Relaxed structures from a DFT study of H2O adsorbed on TiN(111), with a full layer of F in the places of the next N

They can include metastable forms and reference structures, such as a clean host or a free molecule. Learned potentials proposed many of the starting structures, and made any amorphous part.

A slab (F12H2N36O13Ti48), relaxed in r2SCAN+rVV10 with the first 48 atoms held:
111
Lattice="10.3475 0 0 -5.1737 8.9612 0 0 0 26" pbc="T T F"
O 1.725 0 5
O 6.898 0 5
O -0.862 1.494 5
O 4.311 1.494 5
O 1.725 2.987 5
O 6.898 2.987 5
O -0.862 4.481 5
O 4.311 4.481 5
O -3.449 5.974 5
O 1.725 5.974 5
O -0.862 7.468 5
O 4.311 7.468 5
Ti 3.449 0 5.95
Ti 8.623 0 5.95
Ti 0.862 1.494 5.95
Ti 6.036 1.494 5.95
Ti -1.725 2.987 5.95
Ti 3.449 2.987 5.95
Ti 0.862 4.481 5.95
Ti 6.036 4.481 5.95
Ti -1.725 5.974 5.95
Ti 3.449 5.974 5.95
Ti -4.311 7.468 5.95
Ti 0.862 7.468 5.95
N 0 0 7.17
N 5.174 0 7.17
N 2.587 1.494 7.17
N 7.761 1.494 7.17
N 0 2.987 7.17
N 5.174 2.987 7.17
N -2.587 4.481 7.17
N 2.587 4.481 7.17
N 0 5.974 7.17
N 5.174 5.974 7.17
N -2.587 7.468 7.17
N 2.587 7.468 7.17
Ti 1.725 0 8.389
Ti 6.898 0 8.389
Ti -0.862 1.494 8.389
Ti 4.311 1.494 8.389
Ti 1.725 2.987 8.389
Ti 6.898 2.987 8.389
Ti -0.862 4.481 8.389
Ti 4.311 4.481 8.389
Ti -3.449 5.974 8.389
Ti 1.725 5.974 8.389
Ti -0.862 7.468 8.389
Ti 4.311 7.468 8.389
N 3.455 0 9.626
N 8.626 0.005 9.635
N 0.86 1.498 9.625
N 6.036 1.494 9.616
N -1.719 2.989 9.625
N 3.451 2.991 9.635
N 0.863 4.481 9.616
N 6.034 4.488 9.625
N -1.722 5.979 9.636
N 3.456 5.976 9.625
N -4.311 7.468 9.619
N 0.86 7.474 9.625
Ti 5.183 0.015 10.872
Ti 2.579 1.48 10.868
Ti 7.746 1.508 10.87
Ti 0.008 3.002 10.872
Ti 5.192 2.982 10.871
Ti 2.573 4.494 10.87
Ti 7.754 4.468 10.867
Ti 0.019 5.968 10.871
Ti 5.183 5.991 10.875
Ti -2.602 7.481 10.876
Ti 2.579 7.455 10.867
Ti -5.154 8.954 10.875
N 6.898 2.984 12.028
N 1.721 5.972 12.027
N -3.451 8.957 12.034
N 6.885 0.007 12.092
N -0.856 1.504 12.113
N 4.323 1.488 12.094
N 1.714 2.993 12.094
N -0.85 4.473 12.093
N 4.317 4.491 12.113
N 6.886 5.983 12.102
N -0.856 7.478 12.114
N 4.325 7.461 12.101
Ti 3.386 0.027 13.182
Ti 0.917 1.452 13.18
Ti 6.065 1.544 13.177
Ti 3.437 2.966 13.17
Ti 8.559 3.013 13.179
Ti 6.091 4.435 13.178
Ti 0.891 4.531 13.176
Ti -1.734 5.951 13.172
Ti 3.381 5.999 13.176
Ti 0.918 7.426 13.181
Ti -4.279 7.523 13.197
Ti 3.433 8.942 13.167
F 5.181 0.007 14.351
F 10.307 0.038 14.432
F 7.779 1.484 14.435
F 0.003 2.994 14.352
F 5.155 3 14.435
F 2.607 4.472 14.435
F -0.013 5.984 14.433
F 5.161 5.959 14.359
F -2.54 7.455 14.418
F 2.599 1.52 14.481
F -2.576 4.5 14.481
F 2.607 7.489 14.488
H 5.384 6.655 16.575
O 5.95 7.402 16.789
H 5.34 8.13 16.928

A slab (F12H2N36O13Ti48), relaxed in r2SCAN+rVV10 with the first 48 atoms held:
111
Lattice="10.3475 0 0 -5.1737 8.9612 0 0 0 26" pbc="T T F"
O 1.725 0 5
O 6.898 0 5
O -0.862 1.494 5
O 4.311 1.494 5
O 1.725 2.987 5
O 6.898 2.987 5
O -0.862 4.481 5
O 4.311 4.481 5
O -3.449 5.974 5
O 1.725 5.974 5
O -0.862 7.468 5
O 4.311 7.468 5
Ti 3.449 0 5.95
Ti 8.623 0 5.95
Ti 0.862 1.494 5.95
Ti 6.036 1.494 5.95
Ti -1.725 2.987 5.95
Ti 3.449 2.987 5.95
Ti 0.862 4.481 5.95
Ti 6.036 4.481 5.95
Ti -1.725 5.974 5.95
Ti 3.449 5.974 5.95
Ti -4.311 7.468 5.95
Ti 0.862 7.468 5.95
N 0 0 7.17
N 5.174 0 7.17
N 2.587 1.494 7.17
N 7.761 1.494 7.17
N 0 2.987 7.17
N 5.174 2.987 7.17
N -2.587 4.481 7.17
N 2.587 4.481 7.17
N 0 5.974 7.17
N 5.174 5.974 7.17
N -2.587 7.468 7.17
N 2.587 7.468 7.17
Ti 1.725 0 8.389
Ti 6.898 0 8.389
Ti -0.862 1.494 8.389
Ti 4.311 1.494 8.389
Ti 1.725 2.987 8.389
Ti 6.898 2.987 8.389
Ti -0.862 4.481 8.389
Ti 4.311 4.481 8.389
Ti -3.449 5.974 8.389
Ti 1.725 5.974 8.389
Ti -0.862 7.468 8.389
Ti 4.311 7.468 8.389
N 3.455 0.002 9.626
N 8.627 0.004 9.635
N 0.86 1.498 9.624
N 6.037 1.494 9.617
N -1.717 2.989 9.626
N 3.452 2.991 9.635
N 0.862 4.48 9.618
N 6.035 4.486 9.623
N -1.721 5.979 9.635
N 3.456 5.976 9.626
N -4.312 7.469 9.618
N 0.86 7.473 9.623
Ti 5.187 0.012 10.871
Ti 2.575 1.484 10.869
Ti 7.747 1.506 10.872
Ti 0.014 2.997 10.874
Ti 5.194 2.983 10.87
Ti 2.572 4.492 10.872
Ti 7.751 4.471 10.867
Ti 0.019 5.971 10.87
Ti 5.187 5.985 10.871
Ti -2.601 7.481 10.873
Ti 2.576 7.457 10.866
Ti -5.154 8.959 10.875
N 1.721 0 12.036
N 6.895 2.986 12.03
N 1.723 5.975 12.029
N 6.886 0.004 12.087
N -0.852 1.502 12.12
N 4.323 1.489 12.098
N 1.712 2.989 12.094
N -0.85 4.476 12.099
N 4.321 4.491 12.112
N 6.887 5.978 12.087
N -0.854 7.476 12.113
N 4.323 7.463 12.1
Ti 3.387 0.02 13.18
Ti 0.922 1.451 13.196
Ti 6.076 1.536 13.177
Ti 3.433 2.974 13.167
Ti 8.557 3.008 13.177
Ti 6.094 4.442 13.179
Ti 0.902 4.527 13.172
Ti -1.746 5.96 13.171
Ti 3.386 5.995 13.18
Ti 0.919 7.43 13.179
Ti -4.271 7.507 13.179
Ti 3.426 8.944 13.172
F 5.179 0.004 14.354
F 7.783 1.489 14.444
F -0.003 3.013 14.365
F 5.16 2.996 14.424
F 2.607 4.469 14.449
F -0.015 5.98 14.425
F 5.177 5.974 14.353
F -2.56 7.458 14.445
F 5.146 8.949 14.406
F 2.637 1.518 14.478
F -2.567 4.498 14.481
F 2.601 7.483 14.479
H 0.438 2.469 16.525
O 0.783 1.623 16.82
H 1.711 1.792 17.003

A slab (F12H2N36O13Ti48), relaxed in r2SCAN+rVV10 with the first 48 atoms held:
111
Lattice="10.3475 0 0 -5.1737 8.9612 0 0 0 26" pbc="T T F"
O 1.725 0 5
O 6.898 0 5
O -0.862 1.494 5
O 4.311 1.494 5
O 1.725 2.987 5
O 6.898 2.987 5
O -0.862 4.481 5
O 4.311 4.481 5
O -3.449 5.974 5
O 1.725 5.974 5
O -0.862 7.468 5
O 4.311 7.468 5
Ti 3.449 0 5.95
Ti 8.623 0 5.95
Ti 0.862 1.494 5.95
Ti 6.036 1.494 5.95
Ti -1.725 2.987 5.95
Ti 3.449 2.987 5.95
Ti 0.862 4.481 5.95
Ti 6.036 4.481 5.95
Ti -1.725 5.974 5.95
Ti 3.449 5.974 5.95
Ti -4.311 7.468 5.95
Ti 0.862 7.468 5.95
N 0 0 7.17
N 5.174 0 7.17
N 2.587 1.494 7.17
N 7.761 1.494 7.17
N 0 2.987 7.17
N 5.174 2.987 7.17
N -2.587 4.481 7.17
N 2.587 4.481 7.17
N 0 5.974 7.17
N 5.174 5.974 7.17
N -2.587 7.468 7.17
N 2.587 7.468 7.17
Ti 1.725 0 8.389
Ti 6.898 0 8.389
Ti -0.862 1.494 8.389
Ti 4.311 1.494 8.389
Ti 1.725 2.987 8.389
Ti 6.898 2.987 8.389
Ti -0.862 4.481 8.389
Ti 4.311 4.481 8.389
Ti -3.449 5.974 8.389
Ti 1.725 5.974 8.389
Ti -0.862 7.468 8.389
Ti 4.311 7.468 8.389
N 3.455 0 9.625
N 8.626 0.004 9.635
N 0.86 1.499 9.625
N 6.036 1.494 9.616
N -1.719 2.989 9.625
N 3.452 2.991 9.635
N 0.863 4.481 9.616
N 6.034 4.487 9.626
N -1.722 5.979 9.635
N 3.456 5.976 9.626
N -4.311 7.468 9.618
N 0.861 7.474 9.625
Ti 5.183 0.015 10.871
Ti 2.578 1.479 10.867
Ti 7.746 1.508 10.87
Ti 0.008 3.003 10.872
Ti 5.192 2.981 10.871
Ti 2.573 4.494 10.871
Ti 7.753 4.468 10.868
Ti 0.019 5.969 10.87
Ti 5.184 5.991 10.876
Ti -2.602 7.481 10.875
Ti 2.58 7.455 10.868
Ti -5.154 8.955 10.874
N 6.897 2.985 12.03
N 1.724 5.972 12.03
N -3.453 8.955 12.038
N 6.886 0.006 12.093
N -0.856 1.504 12.113
N 4.324 1.488 12.092
N 1.714 2.995 12.092
N -0.851 4.473 12.092
N 4.316 4.489 12.113
N 6.887 5.983 12.1
N -0.857 7.478 12.113
N 4.324 7.462 12.099
Ti 3.389 0.031 13.176
Ti 0.918 1.457 13.177
Ti 6.066 1.543 13.176
Ti 3.435 2.964 13.171
Ti 8.559 3.013 13.179
Ti 6.089 4.439 13.181
Ti 0.89 4.532 13.176
Ti -1.734 5.95 13.169
Ti 3.386 5.999 13.181
Ti 0.916 7.426 13.179
Ti -4.286 7.514 13.198
Ti 3.434 8.942 13.169
F 5.165 5.959 14.337
F 5.177 0.007 14.355
F 10.315 0.044 14.434
F 7.779 1.485 14.435
F 0.004 2.993 14.355
F 5.154 2.994 14.431
F 2.603 4.468 14.431
F -0.017 5.986 14.436
F -2.533 7.462 14.434
F 2.596 1.511 14.489
F -2.571 4.503 14.481
F 2.597 7.492 14.48
O -4.296 7.478 16.777
H -3.345 7.61 16.765
H -4.66 8.367 16.813

A slab (F12H2N36O13Ti48), relaxed in r2SCAN+rVV10 with the first 48 atoms held:
111
Lattice="10.3475 0 0 -5.1737 8.9612 0 0 0 26" pbc="T T F"
O 1.725 0 5
O 6.898 0 5
O -0.862 1.494 5
O 4.311 1.494 5
O 1.725 2.987 5
O 6.898 2.987 5
O -0.862 4.481 5
O 4.311 4.481 5
O -3.449 5.974 5
O 1.725 5.974 5
O -0.862 7.468 5
O 4.311 7.468 5
Ti 3.449 0 5.95
Ti 8.623 0 5.95
Ti 0.862 1.494 5.95
Ti 6.036 1.494 5.95
Ti -1.725 2.987 5.95
Ti 3.449 2.987 5.95
Ti 0.862 4.481 5.95
Ti 6.036 4.481 5.95
Ti -1.725 5.974 5.95
Ti 3.449 5.974 5.95
Ti -4.311 7.468 5.95
Ti 0.862 7.468 5.95
N 0 0 7.17
N 5.174 0 7.17
N 2.587 1.494 7.17
N 7.761 1.494 7.17
N 0 2.987 7.17
N 5.174 2.987 7.17
N -2.587 4.481 7.17
N 2.587 4.481 7.17
N 0 5.974 7.17
N 5.174 5.974 7.17
N -2.587 7.468 7.17
N 2.587 7.468 7.17
Ti 1.725 0 8.389
Ti 6.898 0 8.389
Ti -0.862 1.494 8.389
Ti 4.311 1.494 8.389
Ti 1.725 2.987 8.389
Ti 6.898 2.987 8.389
Ti -0.862 4.481 8.389
Ti 4.311 4.481 8.389
Ti -3.449 5.974 8.389
Ti 1.725 5.974 8.389
Ti -0.862 7.468 8.389
Ti 4.311 7.468 8.389
N 3.455 0.001 9.625
N 8.626 0.005 9.635
N 0.86 1.499 9.625
N 6.036 1.494 9.617
N -1.718 2.988 9.625
N 3.452 2.992 9.635
N 0.863 4.481 9.617
N 6.034 4.487 9.625
N -1.722 5.979 9.635
N 3.455 5.976 9.625
N -4.311 7.468 9.618
N 0.86 7.474 9.625
Ti 5.182 0.016 10.873
Ti 2.579 1.48 10.867
Ti 7.746 1.507 10.871
Ti 0.009 3.002 10.873
Ti 5.193 2.982 10.871
Ti 2.573 4.495 10.872
Ti 7.754 4.467 10.868
Ti 0.019 5.969 10.871
Ti 5.182 5.989 10.873
Ti -2.601 7.481 10.874
Ti 2.578 7.455 10.867
Ti -5.155 8.956 10.874
N 6.897 2.985 12.031
N 1.723 5.972 12.031
N -3.452 8.958 12.031
N 6.885 0.006 12.094
N -0.855 1.503 12.115
N 4.322 1.487 12.095
N 1.713 2.993 12.095
N -0.851 4.472 12.094
N 4.318 4.492 12.113
N 6.887 5.981 12.096
N -0.858 7.479 12.114
N 4.323 7.462 12.097
Ti 3.383 0.024 13.182
Ti 0.916 1.449 13.184
Ti 6.065 1.544 13.177
Ti 3.439 2.97 13.166
Ti 8.56 3.011 13.18
Ti 6.09 4.439 13.18
Ti 0.89 4.53 13.177
Ti -1.736 5.951 13.171
Ti 3.386 6.001 13.181
Ti 0.915 7.425 13.18
Ti -4.281 7.52 13.185
Ti 3.434 8.94 13.171
F 5.174 0.007 14.356
F 10.316 0.015 14.419
F 7.776 1.484 14.434
F 0.005 2.993 14.354
F 5.153 2.998 14.436
F 2.607 4.469 14.435
F -0.017 5.985 14.435
F 5.175 5.976 14.352
F -2.557 7.448 14.424
F 2.611 1.532 14.496
F -2.574 4.5 14.48
F 2.596 7.489 14.481
H 2.258 0.943 16.508
O 1.704 0.257 16.891
H 2.024 0.158 17.791

A slab (F12H2N36O13Ti48), relaxed in rev-vdW-DF2 with the first 48 atoms held:
111
Lattice="10.362 0 0 -5.181 8.9737 0 0 0 26.0364" pbc="T T F"
O 1.727 0 5.007
O 6.908 0 5.007
O -0.863 1.496 5.007
O 4.317 1.496 5.007
O 1.727 2.991 5.007
O 6.908 2.991 5.007
O -0.863 4.487 5.007
O 4.317 4.487 5.007
O -3.454 5.982 5.007
O 1.727 5.982 5.007
O -0.863 7.479 5.007
O 4.317 7.479 5.007
Ti 3.454 0 5.958
Ti 8.635 0 5.958
Ti 0.863 1.496 5.958
Ti 6.045 1.496 5.958
Ti -1.727 2.991 5.958
Ti 3.454 2.991 5.958
Ti 0.863 4.487 5.958
Ti 6.045 4.487 5.958
Ti -1.727 5.982 5.958
Ti 3.454 5.982 5.958
Ti -4.317 7.479 5.958
Ti 0.863 7.479 5.958
N 0 0 7.18
N 5.181 0 7.18
N 2.591 1.496 7.18
N 7.772 1.496 7.18
N 0 2.991 7.18
N 5.181 2.991 7.18
N -2.591 4.487 7.18
N 2.591 4.487 7.18
N 0 5.982 7.18
N 5.181 5.982 7.18
N -2.591 7.479 7.18
N 2.591 7.479 7.18
Ti 1.727 0 8.401
Ti 6.908 0 8.401
Ti -0.863 1.496 8.401
Ti 4.317 1.496 8.401
Ti 1.727 2.991 8.401
Ti 6.908 2.991 8.401
Ti -0.863 4.487 8.401
Ti 4.317 4.487 8.401
Ti -3.454 5.982 8.401
Ti 1.727 5.982 8.401
Ti -0.863 7.479 8.401
Ti 4.317 7.479 8.401
N 3.459 0.001 9.639
N 8.637 0.004 9.647
N 0.862 1.5 9.639
N 6.045 1.496 9.633
N -1.722 2.992 9.639
N 3.456 2.995 9.647
N 0.864 4.487 9.633
N 6.043 4.493 9.639
N -1.725 5.987 9.648
N 3.46 5.984 9.639
N -4.317 7.479 9.633
N 0.861 7.483 9.639
Ti 5.188 0.013 10.886
Ti 2.584 1.485 10.881
Ti 7.76 1.507 10.884
Ti 0.007 3.004 10.886
Ti 5.196 2.987 10.884
Ti 2.579 4.498 10.884
Ti 7.766 4.477 10.88
Ti 0.015 5.978 10.884
Ti 5.188 5.995 10.887
Ti -2.602 7.489 10.886
Ti 2.584 7.468 10.88
Ti -5.166 8.969 10.886
N 6.898 0.005 12.108
N -0.859 1.504 12.126
N 4.326 1.491 12.108
N 1.718 2.996 12.109
N 6.908 2.989 12.056
N -0.855 4.481 12.108
N 4.322 4.496 12.127
N 1.724 5.982 12.056
N 6.898 5.988 12.113
N -0.859 7.486 12.127
N 4.327 7.473 12.111
N -3.454 8.973 12.059
Ti 3.403 0.021 13.199
Ti 0.907 1.462 13.198
Ti 6.067 1.536 13.195
Ti 3.444 2.973 13.191
Ti 8.585 3.012 13.197
Ti 6.089 4.45 13.194
Ti 0.886 4.527 13.195
Ti -1.737 5.964 13.193
Ti 3.399 6.003 13.192
Ti 0.907 7.445 13.197
Ti -4.291 7.524 13.202
Ti 3.442 8.956 13.191
F 5.186 0.005 14.399
F 0.002 2.997 14.399
F 5.175 5.977 14.413
F 10.34 0.019 14.457
F 2.6 1.514 14.501
F 7.785 1.489 14.465
F 5.168 3.003 14.467
F -2.585 4.5 14.502
F 2.607 4.483 14.467
F -0.01 5.992 14.464
F -2.565 7.47 14.452
F 2.602 7.49 14.507
H 5.451 6.503 16.532
O 6.009 7.123 17.031
H 5.448 7.423 17.764

A slab (F12H2N36O13Ti48), relaxed in vdW-DF2 with the first 48 atoms held:
111
Lattice="10.6041 0 0 -5.3021 9.1834 0 0 0 26.6448" pbc="T T F"
O 1.768 0 5.124
O 7.069 0 5.124
O -0.883 1.531 5.124
O 4.418 1.531 5.124
O 1.768 3.061 5.124
O 7.069 3.061 5.124
O -0.883 4.592 5.124
O 4.418 4.592 5.124
O -3.535 6.122 5.124
O 1.768 6.122 5.124
O -0.883 7.653 5.124
O 4.418 7.653 5.124
Ti 3.534 0 6.098
Ti 8.837 0 6.098
Ti 0.883 1.531 6.098
Ti 6.186 1.531 6.098
Ti -1.768 3.061 6.098
Ti 3.534 3.061 6.098
Ti 0.883 4.592 6.098
Ti 6.186 4.592 6.098
Ti -1.768 6.122 6.098
Ti 3.534 6.122 6.098
Ti -4.418 7.653 6.098
Ti 0.883 7.653 6.098
N 0 0 7.348
N 5.302 0 7.348
N 2.651 1.531 7.348
N 7.953 1.531 7.348
N 0 3.061 7.348
N 5.302 3.061 7.348
N -2.651 4.592 7.348
N 2.651 4.592 7.348
N 0 6.122 7.348
N 5.302 6.122 7.348
N -2.651 7.653 7.348
N 2.651 7.653 7.348
Ti 1.768 0 8.597
Ti 7.069 0 8.597
Ti -0.883 1.531 8.597
Ti 4.418 1.531 8.597
Ti 1.768 3.061 8.597
Ti 7.069 3.061 8.597
Ti -0.883 4.592 8.597
Ti 4.418 4.592 8.597
Ti -3.535 6.122 8.597
Ti 1.768 6.122 8.597
Ti -0.883 7.653 8.597
Ti 4.418 7.653 8.597
N 3.538 0.001 9.862
N 8.839 0.004 9.868
N 0.882 1.534 9.861
N 6.186 1.531 9.855
N -1.763 3.062 9.861
N 3.536 3.064 9.868
N 0.884 4.592 9.855
N 6.184 4.597 9.861
N -1.766 6.126 9.868
N 3.54 6.124 9.861
N -4.418 7.654 9.857
N 0.882 7.657 9.861
Ti 5.309 0.012 11.139
Ti 2.645 1.521 11.134
Ti 7.941 1.541 11.137
Ti 0.006 3.072 11.139
Ti 5.316 3.057 11.136
Ti 2.64 4.602 11.136
Ti 7.948 4.582 11.133
Ti 0.014 6.117 11.137
Ti 5.309 6.135 11.141
Ti 2.645 7.644 11.132
Ti -2.663 7.662 11.14
Ti -5.288 9.178 11.139
N 7.062 0.005 12.39
N -0.88 1.536 12.407
N 4.425 1.528 12.391
N 1.761 3.065 12.39
N 7.069 3.058 12.352
N -0.876 4.588 12.39
N 4.422 4.598 12.407
N 1.764 6.121 12.352
N 7.062 6.128 12.396
N 4.427 7.649 12.395
N -0.88 7.659 12.407
N -3.536 9.181 12.355
Ti 3.494 0.019 13.503
Ti 0.92 1.505 13.502
Ti 6.202 1.561 13.498
Ti 3.525 3.044 13.495
Ti 8.797 3.081 13.5
Ti 0.901 4.621 13.498
Ti 6.224 4.562 13.497
Ti -1.777 6.105 13.497
Ti 3.489 6.141 13.495
Ti 0.921 7.628 13.501
Ti -4.397 7.689 13.511
Ti 3.523 9.167 13.494
F 5.307 0.004 14.72
F 0.001 3.066 14.721
F 5.291 6.109 14.732
F 10.582 0.022 14.763
F 2.659 1.546 14.806
F 7.963 1.527 14.771
F 5.293 3.071 14.773
F -2.648 4.601 14.807
F 2.664 4.59 14.774
F -0.006 6.129 14.77
F -2.623 7.647 14.758
F 2.661 7.661 14.812
H 5.566 6.685 16.858
O 6.16 7.338 17.261
H 5.651 7.718 17.992
